Relaxed surfaces of Ti4N (Cmmm)

Miller indices refer to the conventional cell with roughly a = 7.0 Å, b = 7.0 Å, c = 3.0 Å. A slab's termination, or an adsorbate's site, needn't be the most stable one. Unless it was free, the lattice is the bulk crystal's, which may come from another functional.

A (201) slab with O added as an adsorbate (N8OTi32), relaxed in r2SCAN with the first 20 atoms held:
41
Lattice="-4.1613 5.5389 0 -7.3724 -5.5389 0 0 0 21.9674" pbc="T T F"
N -8.635 -2.155 6.193
N -2.868 -2.155 6.193
Ti -7.015 -0.938 6.263
Ti -1.248 -0.938 6.263
Ti -7.424 -3.754 6.416
Ti -9.834 -0.546 6.416
Ti -4.067 -0.546 6.416
Ti -5.818 1.785 6.416
Ti -4.521 -3.396 6.599
Ti -2.915 2.143 6.599
Ti -8.551 -2.091 8.435
Ti -2.784 -2.091 8.435
Ti -5.665 -1.694 8.522
Ti -7.365 0.569 8.522
Ti -1.598 0.569 8.522
Ti -4.06 3.845 8.522
N -4.454 -3.347 8.616
N -2.849 2.192 8.616
Ti -6.123 -4.6 8.811
Ti -4.517 0.939 8.811
Ti -4.402 -3.307 10.669
Ti -2.799 2.23 10.653
N -6.072 -4.562 10.843
N -4.468 0.976 10.847
Ti -7.329 -2.937 10.943
Ti -9.023 -0.683 10.943
Ti -3.252 -0.677 10.947
Ti -5.717 2.604 10.947
Ti -6.142 -0.282 11.034
Ti -0.369 -0.277 11.033
Ti -6.011 -4.516 12.839
Ti -4.393 1.032 12.846
Ti -1.491 1.387 13.048
Ti -3.244 3.721 13.048
Ti -4.788 -1.79 13.129
Ti -7.214 1.438 13.129
Ti -7.684 -1.44 13.215
N -6.061 -0.221 13.229
Ti -1.902 -1.429 13.266
N -0.254 -0.191 13.28
O -3.29 -2.472 14.133

A (201) slab with O added as an adsorbate (N8OTi32), relaxed in r2SCAN with the first 20 atoms held:
41
Lattice="-4.1613 5.5389 0 -7.3724 -5.5389 0 0 0 21.9674" pbc="T T F"
N -8.635 -2.155 6.193
N -2.868 -2.155 6.193
Ti -7.015 -0.938 6.263
Ti -1.248 -0.938 6.263
Ti -7.424 -3.754 6.416
Ti -9.834 -0.546 6.416
Ti -4.067 -0.546 6.416
Ti -5.818 1.785 6.416
Ti -4.521 -3.396 6.599
Ti -2.915 2.143 6.599
Ti -8.551 -2.091 8.435
Ti -2.784 -2.091 8.435
Ti -5.665 -1.694 8.522
Ti -7.365 0.569 8.522
Ti -1.598 0.569 8.522
Ti -4.06 3.845 8.522
N -4.454 -3.347 8.616
N -2.849 2.192 8.616
Ti -6.123 -4.6 8.811
Ti -4.517 0.939 8.811
Ti -4.465 -3.238 10.663
Ti -2.833 2.29 10.656
Ti -7.375 -2.995 10.92
Ti -8.949 -0.648 10.946
N -10.224 0.966 10.86
N -4.455 0.97 10.861
Ti -5.758 2.554 10.885
Ti -3.186 -0.651 11.003
Ti -6.081 -0.36 11.013
Ti -4.438 5.163 11.022
Ti -6.034 -4.477 12.882
Ti -4.486 1.094 12.883
Ti -1.584 1.117 13.015
Ti -7.301 1.271 12.978
Ti -4.67 -1.747 13.113
Ti -3.026 3.696 13.081
Ti -7.548 -1.6 13.186
N -6.02 -0.263 13.24
Ti -5.819 3.86 13.24
O -3.12 -0.336 13.284
N -4.337 5.227 13.269
